Relaxed structures: In0.75Ga0.25P0.875Sb0.125/In0.8125Al0.1875P on InP(001)

Each layer is strained to the substrate's lattice, and an alloy is one quasirandom cell.

A superlattice of the two layers (Al5Ga5In38P44Sb4), relaxed in r2SCAN:
96
Lattice="8.3226 0 0 0 8.3226 0 0 0 34.5821" pbc="T T T"
In 0.092 4.147 0.588
In 4.067 4.189 0.618
In 8.301 0.027 0.683
Ga 4.173 8.322 0.738
P 2.165 0.02 2.064
P 6.151 0.075 2.115
P 2.07 4.142 2.152
Sb 6.25 4.118 2.234
In 2.028 6.265 3.531
In 2.125 2.057 3.652
In 6.333 6.421 3.663
In 6.176 1.937 3.877
P 0.051 6.28 5.114
P 0.053 2.054 5.156
Sb 4.143 6.253 5.28
P 4.086 2.057 5.358
In 0.025 4.183 6.585
In 0.052 8.311 6.619
Ga 4.118 0.097 6.714
Ga 4.139 4.053 6.703
P 6.158 0.025 7.941
P 6.152 4.14 7.976
P 2.172 8.249 8.041
P 2.177 4.251 8.067
In 2.13 2.054 9.414
In 6.19 2.062 9.448
Ga 2.146 6.295 9.396
In 6.179 6.265 9.411
P 0.123 6.286 10.685
P 0.017 2.049 10.771
P 4.04 6.366 10.865
P 4.138 1.973 10.958
In 0.149 4.171 12.102
In 4.018 4.192 12.23
In 0.022 0.006 12.261
Ga 4.117 8.317 12.308
P 6.145 0.032 13.631
P 2.161 0.039 13.698
Sb 6.29 4.176 13.729
P 2.034 4.126 13.773
In 1.998 6.263 15.128
In 6.338 6.427 15.246
In 6.205 1.953 15.327
In 2.101 2.064 15.292
P 0.037 6.306 16.732
P 8.315 2.008 16.753
Sb 4.137 6.159 16.83
P 4.161 2.139 16.859
In 8.289 4.165 18.131
Al 4.185 4.018 18.312
In 0.008 8.305 18.298
In 4.154 0.095 18.362
P 2.141 4.113 19.538
P 6.174 4.221 19.639
P 2.071 0.016 19.766
P 6.246 8.225 19.797
In 2.081 2.133 21.132
In 6.241 2.106 21.108
In 2.117 6.164 21.062
Al 6.21 6.185 21.059
P 8.221 6.208 22.371
P 8.317 2.08 22.54
P 4.267 6.118 22.48
P 4.168 2.178 22.584
Al 4.181 4.17 23.882
In 8.304 4.189 23.912
In 4.176 8.288 23.884
In 8.305 8.266 23.908
P 2.193 4.173 25.217
P 6.128 4.16 25.242
P 2.095 8.304 25.35
P 6.225 8.311 25.376
In 2.124 2.125 26.762
In 6.204 2.126 26.76
In 2.125 6.192 26.763
In 6.199 6.186 26.761
P 8.318 6.195 28.149
P 8.311 2.122 28.18
P 4.179 2.198 28.305
P 4.166 6.12 28.275
In 4.198 8.301 29.598
In 8.28 8.303 29.56
Al 4.177 4.183 29.656
In 8.3 4.179 29.688
P 2.071 8.313 30.94
P 2.202 4.174 30.989
P 6.113 4.275 31.084
P 6.246 8.219 31.097
In 2.139 2.042 32.387
In 6.19 2.079 32.441
In 2.113 6.284 32.432
Al 6.206 6.26 32.465
P 0.025 2.069 33.762
P 8.233 6.261 33.758
P 4.141 1.959 33.942
P 4.245 6.385 33.87
